Relaxed point defects in RuBO3 (R-3c)

Each is one defect in a periodic cell, named by the atoms that it adds and removes. Nearby atoms may have rearranged, and its site needn't be the most stable one. Unless it was free, the lattice is the bulk crystal's, which may come from another functional.

One O vacancy (B26O77Ru26), relaxed in r2SCAN:
129
Lattice="-2.3305 9.4185 4.8767 9.3219 -2.691 4.8767 6.9914 6.7275 -4.8767" pbc="T T T"
Ru 7.005 9.423 -2.458
Ru 4.708 5.397 -2.419
Ru 9.25 5.503 -2.318
B 4.677 2.695 -1.21
O 4.001 3.894 -1.208
O 8.64 3.92 -1.178
O 10.956 5.543 -1.19
O 6.435 5.566 -1.184
O 3.735 6.731 -1.218
B 7.189 6.729 -1.216
B 11.657 6.724 -1.214
O 6.432 7.89 -1.247
O 8.631 9.538 -1.248
B 4.675 10.758 -1.224
O 6.051 10.762 -1.216
Ru 9.249 7.953 -0.11
Ru 2.34 4.046 -0.005
Ru 7.008 4.035 0.029
Ru 11.659 4.032 0.009
Ru 4.703 8.061 -0.014
Ru 6.993 12.117 0.015
O 5.611 1.343 1.227
B 6.988 1.34 1.229
O 0.949 1.371 1.195
B 2.325 1.368 1.225
O 10.293 1.352 1.223
O 7.676 2.53 1.244
O 12.364 2.542 1.244
O 3.018 2.554 1.22
O 0.684 4.2 1.2
O 5.35 4.19 1.236
O 10.015 4.176 1.228
O 14.681 4.197 1.222
O 3.289 5.388 1.221
B 4.665 5.382 1.227
B 9.32 5.362 1.221
O 12.608 5.38 1.223
B 13.985 5.385 1.219
O 0.689 6.58 1.224
O 5.359 6.571 1.223
O 9.989 6.558 1.195
O 14.669 6.577 1.212
O 3.038 8.222 1.203
O 7.678 8.198 1.215
O 12.324 8.222 1.205
B 2.349 9.413 1.212
O 5.628 9.411 1.22
B 7.005 9.401 1.215
O 10.246 9.398 1.187
B 11.614 9.41 1.202
O 3.035 10.609 1.216
O 7.69 10.595 1.21
O 5.365 12.282 1.24
O 9.99 12.269 1.223
O 3.303 13.466 1.225
B 4.679 13.476 1.231
O 5.351 14.679 1.233
O 2.995 0.172 1.253
O 7.943 5.359 1.251
O 7.916 13.471 1.259
Ru 4.657 2.691 2.446
Ru 9.33 2.689 2.449
Ru 2.336 6.727 2.442
Ru 6.99 6.722 2.449
Ru 11.65 6.733 2.43
Ru 4.669 10.768 2.443
Ru 9.32 10.754 2.429
O 8.64 -1.191 3.646
O 10.705 0.006 3.65
O 3.963 1.177 3.641
O 13.315 6.871 3.641
O 6.038 -0.002 3.659
B 9.328 0.002 3.654
O 8.637 1.192 3.662
O 6.302 2.844 3.664
O 10.984 2.853 3.658
B 2.322 4.016 3.661
O 3.698 4.028 3.66
B 6.991 4.035 3.669
O 8.369 4.034 3.67
B 11.675 4.044 3.658
O 1.634 5.21 3.658
O 6.302 5.226 3.675
O 10.981 5.232 3.656
O -0.693 6.884 3.664
O 3.974 6.882 3.663
O 8.64 6.879 3.656
B -0.001 8.072 3.667
O 1.377 8.07 3.666
B 4.659 8.078 3.665
O 6.036 8.081 3.662
B 9.327 8.073 3.653
O 10.704 8.074 3.659
O -0.684 9.269 3.661
O 3.968 9.268 3.667
O 8.636 9.264 3.658
O 13.301 9.258 3.658
O 1.65 10.923 3.665
O 6.307 10.944 3.661
O 10.961 10.916 3.661
O 3.723 12.113 3.666
B 6.998 12.137 3.662
O 8.373 12.119 3.66
B 11.651 12.107 3.66
O 13.027 12.106 3.659
O 10.967 13.301 3.661
Ru 9.322 -2.683 4.873
Ru 6.988 1.347 4.879
Ru 4.648 5.38 4.886
Ru 9.329 5.383 4.879
Ru 2.32 9.414 4.892
Ru 6.998 9.427 4.878
Ru 11.662 9.421 4.88
O 7.942 2.695 6.098
B 9.319 2.699 6.093
O 5.326 3.875 6.1
O 7.68 5.537 6.097
B 2.294 6.733 6.121
O 5.615 6.728 6.096
B 6.993 6.729 6.094
O 10.293 6.725 6.098
O 3.001 7.921 6.113
O 7.685 7.92 6.092
O 5.35 9.569 6.096
O 10.025 9.576 6.103
B 9.341 10.771 6.11
Ru 6.985 4.034 7.314
Ru 4.66 8.071 7.312
Ru 9.332 8.074 7.315
